Relaxed structures: amorphous Ge24Si10Se41Te25

A learned potential made each cell by melting and quenching, and DFT then relaxed it at 0 K.

A cell of the glass, with its volume free (24 Ge, 41 Se, 10 Si and 25 Te atoms), relaxed in r2SCAN+rVV10:
100
Lattice="14.8519 0 0 0 14.8519 0 0 0 14.8519" pbc="T T T"
Si 10.589 0.782 0.048
Se 11.748 6.582 0.146
Se 8.258 12.449 0.189
Se 0.326 14.586 0.174
Te 8.458 8.394 0.334
Se 0.616 9.813 0.343
Se 4.722 10.632 0.342
Ge 1.357 7.543 0.642
Te 3.91 7.077 0.811
Se 8.733 4.439 0.853
Si 9.759 6.454 1.297
Se 6.544 1.145 1.518
Te 0.487 3.691 1.622
Se 10.051 1.018 2.245
Ge 13.23 2.066 2.27
Si 14.355 9.388 2.303
Se 12.069 9.603 2.279
Si 4.375 11.759 2.321
Te 2.987 13.908 2.397
Si 9.928 3.294 2.458
Se 12.006 4.159 2.62
Se 0.104 7.187 2.635
Ge 5.38 14.64 3.072
Se 6.313 5.909 3.317
Se 3.23 9.989 3.252
Se 6.298 12.437 3.359
Se 9.982 6.844 3.556
Se 11.873 13.372 3.647
Ge 2.099 2.365 3.687
Se 0.064 10.886 3.95
Ge 12.573 11.141 3.999
Ge 2.615 4.929 4.317
Se 8.787 3.296 4.419
Si 8.284 5.522 4.371
Te 14.666 1.626 4.92
Te 5.549 1.438 5.059
Ge 5.831 6.75 5.548
Te 6.229 9.35 5.541
Si 3.859 10.147 5.461
Se 3.14 0.698 5.727
Te 12.88 5.648 5.775
Si 11.065 13.062 5.759
Se 11.438 10.819 6.075
Se 8.89 13.665 6.095
Se 4.063 12.294 6.175
Te 0.837 5.664 6.317
Se 2.107 8.997 6.395
Se 7.972 6.11 6.529
Te 4.131 4.992 6.576
Ge 0.424 3.125 6.981
Se 12.091 14.459 7.259
Se 9.473 2.305 7.567
Si 9.904 0.082 7.714
Te 2.805 2.219 7.795
Te 0.816 13.355 7.986
Ge 3.029 12.02 8.31
Te 12.19 5.308 8.382
Te 13.546 9.1 8.362
Te 8.148 10.093 8.512
Ge 2.48 9.668 8.663
Te 13.645 2.886 9.025
Se 4.591 8.625 9.029
Ge 13.493 11.615 9.456
Ge 8.558 1.886 9.691
Ge 0.438 0.507 9.798
Ge 5.869 10.456 9.772
Se 4.728 12.557 9.933
Se 9.233 14.462 9.86
Te 6.029 2.176 9.966
Se 6.382 6.17 10.239
Te 2.841 4.302 10.345
Te 14.454 7.302 10.264
Ge 1.179 9.286 10.76
Ge 9.176 9.709 10.863
Se 2.467 0.105 11.109
Se 9.288 3.725 11.074
Si 7.057 4.173 11.148
Te 13.096 14.394 11.186
Te 10.04 7.343 11.346
Se 0.171 11.345 11.357
Te 10.886 11.551 11.523
Ge 4.612 5.639 11.764
Ge 2.439 2.3 11.973
Te 6.723 9.751 12.22
Se 2.965 9.415 12.408
Se 0.201 2.752 12.645
Ge 3.222 7.178 13.146
Se 5.561 13.935 13.106
Se 6.06 4.38 13.211
Te 12.482 10.067 13.232
Se 8.821 1.174 13.497
Se 1.014 6.28 13.465
Ge 13.259 0.085 13.67
Ge 10.649 8.279 13.715
Ge 6.289 11.826 13.89
Se 12.226 2.234 14.239
Te 3.671 2.241 14.255
Ge 7.296 14.596 14.606
Ge 1.137 1.958 14.694
Se 11.545 13.59 14.711

A cell of the glass, with its volume free (24 Ge, 41 Se, 10 Si and 25 Te atoms), relaxed in r2SCAN+rVV10:
100
Lattice="14.6872 0 0 0 14.6872 0 0 0 14.6872" pbc="T T T"
Se 14.503 6.925 0.483
Te 13.468 11.137 0.68
Ge 14.031 0.121 1.016
Se 2.512 11.03 1.095
Se 5.444 13.874 1.123
Se 14.432 2.467 1.165
Te 5.316 7.974 1.304
Si 5.609 1.427 1.524
Te 3.62 5.785 1.495
Se 7.702 2.199 2.024
Te 9.054 8.942 2.077
Te 11.229 4.718 2.188
Ge 0.255 12.866 2.446
Se 8.804 12.9 2.721
Se 3.889 2.054 2.938
Ge 12.872 2.834 2.967
Si 6.559 13.142 2.972
Te 11.605 8.876 3.217
Se 5.881 10.967 3.21
Se 11.572 0.869 3.317
Te 2.59 8.972 3.511
Si 8.157 10.805 3.523
Se 3.022 13.009 3.827
Ge 11.743 6.396 4.121
Te 6.16 6.562 4.232
Si 4.042 0.296 4.409
Se 14.198 13.523 4.809
Se 6.27 14.547 4.776
Te 14.226 6.385 4.924
Te 0.192 9.313 4.858
Ge 10.871 11.512 5.148
Te 14.105 3.346 5.153
Ge 3.902 7.502 5.222
Se 8.912 3.876 5.457
Ge 12.524 0.866 5.61
Si 1.67 13.525 5.617
Se 8.617 10.594 5.696
Ge 6.772 4.806 6.013
Se 2.716 0.785 6.238
Se 2.63 5.729 6.22
Te 10.155 5.967 6.192
Se 5.354 2.93 6.554
Se 10.678 13.669 6.604
Te 12.074 9.674 6.713
Se 1.534 11.922 7.237
Se 4.321 8.689 7.272
Si 2.793 7.173 7.992
Se 5.233 12.964 8.175
Se 6.953 5.619 8.255
Se 0.796 8.26 8.326
Se 14.099 14.673 8.395
Ge 6.456 3.334 8.613
Ge 11.939 13.469 8.593
Te 1.117 3.352 8.672
Se 12.779 6.167 8.73
Se 8.314 1.826 8.818
Ge 3.034 12.515 8.998
Se 11.779 2.684 9.116
Te 12.241 10.929 9.175
Te 8.635 11.171 9.413
Si 13.896 1.954 9.546
Se 3.564 6.129 9.862
Te 9.855 7.901 9.906
Ge 14.561 6.955 10.072
Ge 6.257 12.098 10.101
Ge 11.799 4.746 10.329
Ge 1.503 5.145 10.538
Te 2.727 10.407 10.481
Te 2.761 14.629 10.48
Se 10.789 14.599 10.456
Se 6.144 8.473 10.629
Se 5.482 2.908 10.762
Ge 7.482 1.644 11.01
Te 9.332 5.42 10.997
Si 5.096 10.338 11.289
Ge 9.493 12.819 11.259
Se 13.803 12.467 11.529
Ge 8.303 9.288 11.579
Se 14.08 1.655 11.809
Se 13.922 8.526 11.756
Ge 0.589 14.322 11.87
Te 7.079 13.854 11.982
Te 13.165 4.634 12.546
Te 9.148 2.227 12.935
Te 2.22 4.25 12.862
Se 2.829 8.191 12.908
Se 10.379 11.475 13.008
Si 13.125 7.059 13.316
Se 5.455 10.969 13.456
Ge 12.392 12.643 13.511
Ge 10.222 5.332 13.723
Ge 1.077 11.45 13.812
Se 11.053 7.688 13.951
Se 5.288 2.458 14.195
Se 1.319 14.142 14.152
Se 12.044 0.102 14.332
Ge 1.988 6.422 14.258
Si 7.427 3.196 14.639
Te 7.632 5.659 14.577
Ge 3.854 9.547 14.557

A cell of the glass, with its volume free (24 Ge, 41 Se, 10 Si and 25 Te atoms), relaxed in r2SCAN+rVV10:
100
Lattice="14.6365 0 0 0 14.6365 0 0 0 14.6365" pbc="T T T"
Se 12.964 1.126 0.022
Si 5.112 3.516 0.113
Te 10.985 12.215 0.142
Ge 6.594 13.557 0.091
Te 12.564 7.872 0.184
Te 1.982 13.665 0.239
Ge 8.199 5.608 0.301
Ge 1.635 9.833 0.333
Se 10.35 4.595 0.4
Si 3.482 6.768 0.383
Te 8.936 0.277 0.909
Se 14.357 10.98 1.153
Se 3.976 2.087 1.447
Si 10.766 6.619 1.414
Se 8.716 7.602 1.524
Se 6.626 4.391 1.575
Se 13.87 3.989 1.974
Se 3.214 10.225 2.039
Te 7.76 10.635 2.417
Se 6.118 12.67 2.548
Se 3.674 6.376 2.607
Ge 7.931 14.195 3.171
Se 0.514 7.741 3.321
Si 2.715 8.363 3.262
Ge 14.168 9.919 3.323
Se 10.725 2.408 3.515
Si 12.208 4.148 3.56
Se 11.42 6.313 3.599
Se 14.608 0.678 3.772
Si 0.136 2.967 3.815
Te 11.574 9.898 3.795
Te 11.749 12.678 3.949
Se 6.891 1.495 4.088
Se 3.61 14.234 4.2
Se 2.276 3.324 4.426
Ge 9.314 12.895 4.817
Ge 1.942 1.037 5.065
Se 5.785 5.515 5.197
Te 3.987 9.255 5.2
Te 8.214 10.634 5.28
Si 5.306 0.562 5.444
Se 13.476 3.961 5.444
Te 0.511 11.176 5.401
Ge 10.736 2.293 6.01
Se 8.653 3.813 6.247
Ge 4.478 7.046 6.394
Se 5.904 13.348 6.636
Se 4.568 2.243 6.723
Te 13.868 9.198 6.797
Te 9.739 14.382 6.956
Ge 6.197 4.176 7.245
Te 2.356 5.895 7.377
Te 11.577 6.28 7.468
Te 1.643 0.975 7.677
Te 13.811 14.428 7.838
Se 5.969 7.927 8.044
Si 7.405 14.19 8.139
Ge 9.799 4.499 8.223
Ge 1.147 8.061 8.234
Se 2.65 9.839 8.804
Se 14.271 4.014 8.927
Se 0.005 12.281 9.011
Se 6.918 1.397 9.297
Te 11.163 9.973 9.272
Te 11.038 2.548 9.52
Se 8.208 5.587 9.554
Ge 12.96 5.914 9.646
Si 4.462 8.649 9.559
Se 7.685 12.563 9.671
Se 14.526 7.601 10.237
Te 3.396 3.292 10.34
Ge 12.734 11.732 10.355
Ge 0.841 3.185 10.812
Se 5.695 10.031 10.928
Se 3.748 7.031 11.013
Te 11.505 13.863 11.121
Ge 7.086 14.437 11.252
Te 0.522 0.653 11.427
Ge 9.435 5.116 11.525
Se 4.396 14.011 11.454
Te 9.712 9.912 11.643
Se 11.638 6.097 11.656
Te 9.529 2.542 11.814
Se 13.66 10.503 12.212
Ge 3.884 1.593 12.278
Ge 4.318 8.83 12.449
Ge 9.31 12.54 12.611
Se 7.682 6.2 12.737
Te 2.476 10.735 12.672
Se 14.588 4.129 12.821
Se 6.068 2.428 12.999
Ge 13.136 13.573 13.407
Ge 11.688 10 13.475
Si 0.119 1.968 13.57
Se 3.593 4.913 13.73
Ge 4.212 12.753 13.678
Te 7.321 11.036 14.029
Ge 2.413 1.493 14.338
Se 1.439 7.521 14.328
Se 5.246 8.162 14.515

A cell of the glass, with its volume free (24 Ge, 41 Se, 10 Si and 25 Te atoms), relaxed in r2SCAN+rVV10:
100
Lattice="14.5432 0 0 0 14.5432 0 0 0 14.5432" pbc="T T T"
Si 9.053 1.72 0.15
Se 5.493 6.087 0.082
Te 1.844 12.852 0.184
Ge 4.853 8.385 0.433
Si 11.55 4.135 0.589
Te 11.836 12.809 0.657
Si 5.849 1.614 0.983
Se 3.726 2.422 0.987
Se 9.871 5.624 1.159
Te 6.868 9.886 1.162
Se 1.471 5.002 1.525
Ge 14.28 12.758 1.71
Ge 6.315 5.44 2.226
Se 3.35 8.737 2.27
Se 9.451 1.83 2.38
Ge 8.407 4.031 2.476
Se 12.532 3.559 2.581
Se 10.851 9.577 2.627
Se 13.452 7.401 2.724
Si 14.126 5.214 2.796
Ge 4.899 10.46 2.831
Te 8.107 12.606 2.806
Ge 10.632 11.95 2.853
Si 4.224 2.76 3.213
Te 4.032 12.905 3.158
Se 14.416 0.011 3.285
Se 6.238 1.67 3.276
Se 14.358 10.982 3.313
Se 4.503 4.97 3.724
Te 7.484 7.136 4.067
Se 2.546 1.98 4.551
Ge 9.844 8.647 4.559
Ge 13.632 12.806 4.667
Se 11.267 12.941 4.909
Te 8.632 4.7 4.976
Se 0.107 5.019 5.012
Si 13.601 7.056 4.981
Se 5.708 9.902 4.969
Ge 7.484 11.487 5.12
Ge 4.432 13.059 5.753
Te 11.336 7.05 6.052
Se 0.383 8.56 6.204
Ge 3.802 0.882 6.325
Te 9.138 1.854 6.337
Se 6.699 13.298 6.424
Se 13.383 1.559 6.544
Te 9.096 10.094 6.604
Te 3.834 6.838 6.664
Te 5.743 2.564 6.77
Se 14.429 12.41 6.848
Ge 12.941 10.217 6.91
Te 3.073 11.316 7.228
Si 11.392 1.772 7.554
Ge 3.551 4.226 7.73
Ge 1.647 7.147 7.889
Se 2.186 0.972 8.117
Se 7.864 5.436 8.12
Si 8.896 3.393 8.437
Se 0.836 4.956 8.43
Te 4.95 9.687 8.395
Ge 13.867 0.008 8.473
Se 11.156 3.863 8.551
Te 11.226 14.429 9.159
Se 10.255 8.165 9.429
Se 12.99 10.412 9.396
Ge 5.534 2.322 9.525
Te 8.403 11.892 9.508
Se 5.412 13.988 9.711
Se 4.61 4.546 9.906
Se 1.744 8.456 9.868
Ge 5.805 11.608 9.926
Ge 3.066 14.196 9.958
Se 7.983 2.22 10.11
Ge 8.622 6.536 10.12
Se 2.109 12.043 10.424
Si 14.107 8.769 10.474
Se 12.938 6.796 10.595
Te 13.326 2.73 10.655
Ge 0.037 5.046 10.696
Ge 8.893 9.639 10.7
Se 7.026 8.133 10.963
Se 9.335 5.172 11.882
Te 2.864 1.162 12.021
Se 13.56 13.804 12.078
Ge 0.292 1.304 12.229
Se 1.702 5.088 12.445
Ge 0.772 12.205 12.42
Te 5.96 10.972 12.463
Te 14.314 9.791 12.814
Te 3.705 9.432 12.853
Te 9.937 10.557 12.881
Se 10.912 2.488 13.64
Ge 8.813 6.948 13.579
Te 11.218 8.28 13.631
Se 12.935 5.437 13.881
Te 8.61 13.898 13.902
Se 7.197 3.001 14.237
Si 0.39 4.316 14.161
Te 5.828 13.961 14.317
Se 0.148 2.078 14.491

A cell of the glass, with its volume free (24 Ge, 41 Se, 10 Si and 25 Te atoms), relaxed in r2SCAN+rVV10:
100
Lattice="14.9191 0 0 0 14.9191 0 0 0 14.9191" pbc="T T T"
Ge 1.11 13.168 0.276
Ge 2.499 2.91 0.528
Te 1.857 6.488 0.462
Se 14.02 3.016 0.629
Se 5.888 7.378 0.682
Se 13.763 14.088 0.665
Se 3.639 10.062 1.005
Se 10.42 2.741 1.278
Si 3.773 7.836 1.441
Si 14.505 1.029 1.724
Te 0.268 10.42 1.828
Se 9.987 13.789 1.877
Se 1.868 0.88 2.061
Si 12.471 2.984 2.291
Se 3.784 3.948 2.515
Te 12.493 10.077 2.496
Te 6.262 0.105 2.614
Si 2.311 5.678 2.781
Se 8.426 5.671 2.894
Se 9.142 10.216 3.152
Ge 10.774 11.992 3.182
Ge 9.879 3.885 3.271
Se 13.264 1.288 3.612
Se 12.068 4.76 3.674
Se 3.55 7.396 3.666
Ge 8.547 14.24 3.856
Ge 3.322 1.916 4.045
Se 0.461 5.215 3.982
Ge 1.129 10.732 4.281
Se 5.503 11.61 4.489
Si 5.251 13.913 4.593
Te 9.597 1.807 4.946
Se 2.958 13.979 4.888
Se 14.565 12.522 4.969
Ge 7.67 5.839 5.156
Te 5.839 3.991 5.322
Te 6.668 8.224 5.29
Ge 3.255 11.622 5.26
Ge 8.978 9.446 5.419
Te 0.339 8.564 5.505
Te 11.086 12.866 5.594
Te 10.929 7.723 5.774
Ge 12.914 10.742 5.865
Se 1.948 2.469 6.013
Si 1.424 4.651 6.017
Ge 7.388 2.182 6.312
Se 3.132 6.028 6.78
Te 6.22 14.823 6.784
Te 9.477 5.759 7.048
Te 8.82 11.455 7.088
Ge 0.296 13.199 7.446
Se 13.181 14.62 7.399
Se 14.736 5.072 7.605
Te 3.203 10.833 7.719
Ge 0.854 9.703 7.779
Se 13.9 11.128 8.311
Se 6.911 10.198 8.473
Te 11.818 2.845 8.636
Ge 1.656 6.167 8.645
Te 7.895 2.867 8.808
Te 5.161 3.205 8.986
Ge 13.514 0.998 9.312
Se 5.387 7.47 9.349
Se 0.995 1.294 9.643
Se 1.179 8.246 9.627
Te 8.839 14.308 9.792
Ge 4.736 5.371 10.261
Se 2.392 4.941 10.541
Ge 7.75 10.636 10.639
Se 12.535 8.611 10.827
Ge 11.52 3.768 11.034
Te 9.899 12.088 10.973
Se 1.308 12.401 11.036
Te 4.783 0.309 11.092
Te 9.866 5.753 11.101
Se 5.895 11.982 11.215
Ge 0.645 14.631 11.371
Si 5.972 7.749 11.557
Ge 7.344 0.416 11.746
Te 12.983 14.872 11.666
Se 13.483 4.934 11.756
Se 8.067 8.556 11.873
Si 12.035 6.712 11.993
Se 5.774 5.616 12.388
Te 8.064 2.841 12.477
Se 4.363 9.05 12.567
Te 10.663 1.937 12.714
Si 13.286 9.35 12.874
Se 0.647 9.363 13.131
Se 12.791 11.534 13.178
Ge 0.309 11.752 13.184
Ge 3.934 0.219 13.495
Se 1.521 0.438 13.516
Ge 6.281 12.479 13.493
Se 7.784 14.266 13.819
Te 12.134 7.646 14.341
Se 4.213 13.021 14.55
Si 5.385 9.362 14.582
Se 4.718 2.075 14.683
Se 7.184 10.719 14.791

A cell of the glass, with its volume free (24 Ge, 41 Se, 10 Si and 25 Te atoms), relaxed in r2SCAN+rVV10:
100
Lattice="14.525 0 0 0 14.525 0 0 0 14.525" pbc="T T T"
Ge 6.044 1.925 0.518
Te 4.419 4.136 0.53
Se 8.009 13.547 0.492
Ge 14.332 10.767 0.603
Te 12.777 1.299 0.823
Se 1.65 9.113 0.918
Ge 8.753 8.037 1.163
Se 5.23 11.583 1.181
Se 0.798 5.189 1.497
Ge 14.121 7.3 1.479
Si 10.555 2.411 1.715
Se 1.841 1.694 1.835
Se 11.031 7.954 1.929
Ge 4.161 13.608 1.92
Se 11.104 4.36 2.596
Te 6.742 8.294 2.728
Se 13.274 11.161 2.685
Se 2.13 12.694 2.794
Ge 3.638 3.044 2.952
Se 9.377 11.307 2.972
Te 5.57 0.969 3.11
Se 9.56 1.117 3.211
Se 7.152 4.174 3.15
Se 3.381 6.397 3.284
Ge 11.288 9.887 3.302
Si 1.262 0.245 3.452
Te 13.245 0.348 3.556
Se 14.252 7.414 3.963
Ge 7.366 6.252 4.206
Ge 9.406 3.473 4.314
Si 1.495 6.188 4.611
Te 4.221 9.872 4.553
Se 0.875 3.982 4.87
Se 9.593 6.61 4.929
Si 8.62 11.675 5.114
Se 6.578 12.746 5.144
Si 4.156 7.358 5.202
Se 2.35 0.602 5.43
Se 11.719 9.471 5.582
Ge 14.164 10.057 5.72
Se 10.216 13.071 5.906
Se 5.986 6.516 6.203
Si 5.985 10.782 6.195
Se 8.024 9.783 6.291
Te 13.809 12.827 6.503
Se 2.337 7.093 6.569
Ge 2.025 12.978 6.563
Se 11.55 3.938 6.753
Ge 2.665 10.44 6.807
Ge 9.419 5.373 7.035
Se 8.364 1.745 7.097
Ge 0.859 3.762 7.231
Se 14.17 1.794 7.725
Ge 9.248 14.161 7.792
Se 4.816 10.775 8.108
Ge 10.334 2.572 8.165
Se 10.583 7.223 8.224
Se 14.212 9.392 8.233
Te 14.414 5.873 8.363
Te 3.088 3.207 8.529
Ge 13.158 11.416 8.679
Se 7.404 13.002 8.757
Te 10.635 10.799 9.045
Te 2.843 13.635 8.962
Te 11.254 0.41 9.249
Ge 1.43 1.254 9.266
Te 6.807 4.331 9.408
Te 3.683 7.133 9.639
Ge 10.886 6.132 10.238
Ge 1.866 5.226 10.326
Te 9.359 3.935 10.386
Se 13.785 12.848 10.48
Te 12.951 4.477 10.611
Te 7.288 8.09 10.715
Si 7.959 13.065 10.95
Te 2.113 10.033 11.347
Te 10.109 11.807 11.532
Se 8.017 0.737 11.618
Te 0.372 1.366 11.62
Ge 5.198 6.853 11.687
Te 5.92 11.859 11.85
Te 5.79 4.296 11.974
Se 10.949 7.679 12.039
Ge 0.097 11.452 12.173
Se 0.606 6.884 12.457
Si 8.767 7.906 12.714
Te 2.288 2.982 13.068
Si 2.166 8.379 13.267
Se 13.008 10.06 13.308
Te 12.527 4.106 13.511
Ge 9.281 0.514 13.628
Se 11.528 14.183 13.623
Ge 0.504 4.779 13.74
Se 4.302 7.731 13.762
Se 8.688 9.766 14.065
Si 6.01 12.975 14.068
Se 4.31 0.093 14.194
Se 8.264 6.224 14.194
Te 0.79 12.98 14.164
Se 9.336 2.774 14.315
